Relaxed point defects in Ca6Cd2As2S5 (R-3m)

Each is one defect in a periodic cell, named by the atoms that it adds and removes. Nearby atoms may have rearranged, and its site needn't be the most stable one. Unless it was free, the lattice is the bulk crystal's, which may come from another functional.

One S vacancy (As14Ca42Cd14S34), relaxed in r2SCAN+rVV10:
104
Lattice="2.0778 -10.7967 0 -12.4669 14.3956 0 4.1556 2.3993 -23.3847" pbc="T T T"
Cd 2.081 -3.602 -22.459
Cd 0 0.004 -22.458
Cd 4.157 0.003 -22.456
Cd -2.076 3.596 -22.456
Cd 2.078 3.599 -22.454
Cd -4.16 7.196 -22.458
Cd -6.237 10.796 -22.456
As 4.155 -2.396 -21.414
As -2.08 1.197 -21.413
As 2.079 1.199 -21.412
As -4.152 4.797 -21.413
As -0.001 4.797 -21.413
As -6.234 8.398 -21.412
As -2.078 8.397 -21.419
Ca 4.155 -4.797 -19.664
Ca 2.077 -1.2 -19.665
Ca -0.001 2.397 -19.665
Ca -6.232 5.998 -19.664
Ca -2.077 5.999 -19.664
Ca -4.155 9.596 -19.664
Ca -6.233 13.195 -19.665
S 4.156 -7.198 -18.073
S 2.077 -3.598 -18.07
S 0 -0.001 -18.071
S -2.078 3.599 -18.072
S -4.155 7.198 -18.071
S -6.234 10.797 -18.072
S -8.311 14.396 -18.072
Ca 0 -2.399 -16.477
Ca -2.078 1.199 -16.478
Ca 2.078 1.2 -16.478
Ca -4.155 4.798 -16.478
Ca 0 4.798 -16.478
Ca -6.233 8.398 -16.478
Ca -8.311 11.997 -16.477
S -2.078 -1.2 -14.879
S 2.078 -1.199 -14.879
S -4.156 2.4 -14.88
S 0 2.399 -14.88
S -6.233 5.998 -14.88
S -2.078 5.998 -14.879
S -8.311 9.597 -14.88
Ca 2.078 -3.599 -13.287
Ca 0 0.001 -13.286
Ca -6.234 3.6 -13.286
Ca -2.078 3.599 -13.286
Ca -8.31 7.198 -13.286
Ca -4.156 7.197 -13.286
Ca -6.233 10.797 -13.286
S 2.078 -5.999 -11.689
S -0.001 -2.399 -11.688
S -2.078 1.2 -11.687
S -8.311 4.8 -11.686
S -4.156 4.798 -11.686
S -6.233 8.397 -11.687
S -8.311 11.997 -11.688
Ca 0 -4.796 -10.096
Ca -2.077 -1.201 -10.096
Ca 2.08 -1.201 -10.096
Ca -4.158 2.399 -10.095
Ca 0.001 2.401 -10.095
Ca -6.233 5.998 -10.086
Ca -8.313 9.596 -10.096
S 2.078 -3.599 -8.504
S -4.156 -0.003 -8.498
S 0.003 0.001 -8.498
S -6.234 3.603 -8.487
S -2.08 3.601 -8.498
S -8.307 7.196 -8.487
S -4.159 7.195 -8.487
Ca 2.08 -5.994 -6.901
Ca 0.002 -2.404 -6.901
Ca -6.238 1.2 -6.901
Ca -2.078 1.2 -6.9
Ca -8.334 4.787 -6.905
Ca -4.134 4.784 -6.905
Ca -6.232 8.423 -6.905
S 2.067 -8.392 -5.31
S 0.008 -4.799 -5.309
S -2.068 -1.192 -5.31
S -4.154 2.387 -5.31
S -8.315 9.604 -5.309
S -10.394 13.189 -5.309
Ca -0.009 -7.198 -3.717
Ca -2.057 -3.585 -3.711
Ca -4.151 -0.008 -3.717
Ca 0.004 0.009 -3.717
Ca -6.234 3.574 -3.711
Ca -8.333 7.21 -3.711
Ca -10.389 10.797 -3.716
As -4.157 -2.411 -1.98
As 0.002 -2.395 -1.964
As -6.23 1.196 -1.964
As -2.078 1.199 -1.962
As -8.3 4.803 -1.981
As -4.165 4.805 -1.981
As -10.394 8.396 -1.965
Cd -0.007 -4.8 -0.927
Cd -2.086 -1.204 -0.927
Cd -8.308 2.406 -0.926
Cd -4.154 2.408 -0.927
Cd -10.381 5.992 -0.927
Cd -6.233 5.998 -0.921
Cd -8.307 9.591 -0.926
